Relaxed point defects in ScPt5Ge (P4/mmm)

Each is one defect in a periodic cell, named by the atoms that it adds and removes. Nearby atoms may have rearranged, and its site needn't be the most stable one. Unless it was free, the lattice is the bulk crystal's, which may come from another functional.

One Sc vacancy (Ge8Pt40Sc7), relaxed in LDA:
55
Lattice="0 -7.8527 7.0427 -7.8527 0 7.0427 -15.7054 -15.7054 14.0854" pbc="T T T"
Pt -1.957 -3.928 5.059
Pt -3.928 -1.957 5.059
Sc -7.853 -7.853 7.043
Sc -3.909 -7.853 7.043
Pt -5.886 -5.886 7.043
Pt -1.934 -5.918 7.043
Sc -7.853 -3.909 7.043
Sc -3.926 -3.926 7.043
Pt -5.918 -1.934 7.043
Pt -7.853 -9.814 9.022
Pt -3.924 -9.81 9.026
Pt -9.814 -7.853 9.022
Pt -5.891 -7.853 9.022
Pt -7.853 -5.891 9.022
Pt -9.81 -3.924 9.026
Ge -9.807 -9.807 10.575
Ge -5.898 -9.807 10.575
Ge -9.807 -5.898 10.575
Ge -5.898 -5.898 10.575
Pt -9.81 -11.777 12.102
Pt -5.896 -11.777 12.102
Pt -11.777 -9.81 12.102
Pt -7.853 -9.781 12.135
Pt -9.781 -7.853 12.135
Pt -5.924 -7.853 12.135
Pt -11.777 -5.896 12.102
Pt -7.853 -5.924 12.135
Sc -11.796 -15.705 14.085
Pt -13.771 -13.771 14.085
Pt -9.82 -13.739 14.085
Sc -15.705 -11.796 14.085
Sc -11.779 -11.779 14.085
Pt -13.739 -9.82 14.085
Pt -9.787 -9.787 14.085
Pt -15.705 -17.634 16.036
Pt -17.634 -15.705 16.036
Pt -13.777 -15.705 16.036
Pt -15.705 -13.777 16.036
Pt -11.781 -17.662 16.069
Pt -11.781 -13.749 16.069
Pt -17.662 -11.781 16.069
Pt -13.749 -11.781 16.069
Ge -17.66 -17.66 17.596
Ge -13.751 -17.66 17.596
Ge -17.66 -13.751 17.596
Ge -13.751 -13.751 17.596
Pt -13.749 -19.634 19.144
Pt -15.705 -17.667 19.149
Pt -17.667 -15.705 19.149
Pt -13.744 -15.705 19.149
Pt -19.634 -13.749 19.144
Pt -15.705 -13.744 19.149
Pt -17.672 -17.672 21.128
Pt -19.63 -21.601 23.112
Pt -21.601 -19.63 23.112

One Pt vacancy (Ge8Pt39Sc8), relaxed in LDA:
55
Lattice="0 -7.8527 7.0427 -7.8527 0 7.0427 -15.7054 -15.7054 14.0854" pbc="T T T"
Ge -1.959 -1.968 3.523
Pt -1.97 -3.94 5.077
Pt -3.926 -1.963 5.063
Sc -3.932 -7.848 7.042
Pt -5.888 -5.89 7.037
Sc -7.853 -3.915 7.048
Sc -3.932 -3.931 7.042
Pt -7.853 -9.838 9.024
Pt -3.926 -9.816 9.027
Pt -9.814 -7.853 9.023
Pt -5.891 -7.853 9.023
Pt -7.853 -5.89 9.025
Pt -9.814 -3.926 9.023
Ge -9.812 -9.811 10.565
Ge -5.893 -9.811 10.565
Ge -9.82 -5.89 10.568
Pt -9.802 -11.779 12.089
Pt -5.903 -11.779 12.089
Pt -11.779 -9.816 12.105
Pt -7.853 -9.789 12.122
Pt -9.823 -7.84 12.12
Pt -5.882 -7.84 12.12
Pt -11.82 -5.89 12.062
Pt -7.853 -5.89 12.137
Sc -15.705 -15.668 14.122
Sc -11.774 -15.701 14.085
Pt -13.746 -13.742 14.106
Pt -9.817 -13.742 14.08
Sc -15.705 -11.816 14.122
Sc -11.774 -11.783 14.085
Pt -13.745 -9.828 14.092
Pt -9.813 -9.804 14.092
Sc -15.705 -7.864 14.091
Pt -11.779 -17.669 16.07
Pt -15.705 -17.646 16.067
Pt -17.661 -15.674 16.069
Pt -13.75 -15.674 16.069
Pt -11.791 -13.742 16.069
Pt -17.661 -11.811 16.069
Pt -13.75 -11.811 16.069
Ge -17.561 -13.742 17.545
Ge -13.85 -13.742 17.545
Ge -13.746 -17.673 17.608
Pt -17.655 -15.705 19.132
Pt -13.756 -15.705 19.132
Pt -19.59 -13.742 19.104
Pt -13.735 -19.645 19.162
Pt -15.705 -17.695 19.165
Pt -15.705 -13.742 19.161
Pt -17.665 -21.595 21.149
Pt -21.598 -17.657 21.135
Pt -17.666 -17.68 21.135
Pt -19.62 -21.595 23.112
Pt -21.597 -19.632 23.109
Ge -21.591 -21.595 24.653

One Ge vacancy (Ge7Pt40Sc8), relaxed in LDA:
55
Lattice="0 -7.8527 7.0427 -7.8527 0 7.0427 -15.7054 -15.7054 14.0854" pbc="T T T"
Ge -1.963 -1.963 3.521
Pt -1.965 -3.93 5.064
Pt -3.93 -1.965 5.064
Pt -5.89 -5.89 7.02
Pt -1.963 -5.89 7.043
Sc -3.939 -3.939 7.008
Pt -5.89 -1.963 7.043
Pt -7.849 -9.818 9.022
Pt -3.93 -9.818 9.022
Pt -5.89 -7.856 9.021
Pt -9.818 -7.849 9.022
Pt -7.856 -5.89 9.021
Pt -9.818 -3.93 9.022
Ge -9.816 -9.816 10.564
Ge -5.89 -9.844 10.564
Ge -9.844 -5.89 10.564
Ge -5.89 -5.89 10.564
Pt -5.89 -11.844 12.031
Pt -11.844 -5.89 12.031
Pt -9.814 -11.783 12.106
Pt -11.783 -9.814 12.106
Pt -7.849 -9.818 12.106
Pt -5.89 -7.856 12.107
Pt -9.818 -7.849 12.106
Pt -7.856 -5.89 12.107
Sc -15.693 -15.693 14.12
Sc -11.792 -15.693 14.12
Pt -13.742 -13.742 14.108
Pt -9.816 -13.742 14.085
Sc -15.693 -11.792 14.12
Sc -11.792 -11.792 14.12
Sc -7.84 -11.792 14.051
Pt -13.742 -9.816 14.085
Pt -9.816 -9.816 14.085
Sc -11.792 -7.84 14.051
Pt -15.702 -17.667 16.064
Pt -11.783 -17.667 16.064
Pt -17.667 -15.702 16.064
Pt -13.742 -15.64 16.14
Pt -15.64 -13.742 16.14
Pt -11.844 -13.742 16.14
Pt -17.667 -11.783 16.064
Pt -13.742 -11.844 16.14
Ge -13.742 -17.641 17.607
Ge -17.641 -13.742 17.607
Pt -15.702 -17.667 19.149
Pt -17.667 -15.702 19.149
Pt -13.742 -15.64 19.073
Pt -15.64 -13.742 19.073
Pt -13.742 -19.628 19.15
Pt -19.628 -13.742 19.15
Pt -17.669 -17.669 21.128
Sc -15.693 -15.693 21.094
Pt -19.628 -21.595 23.106
Pt -21.595 -19.628 23.106
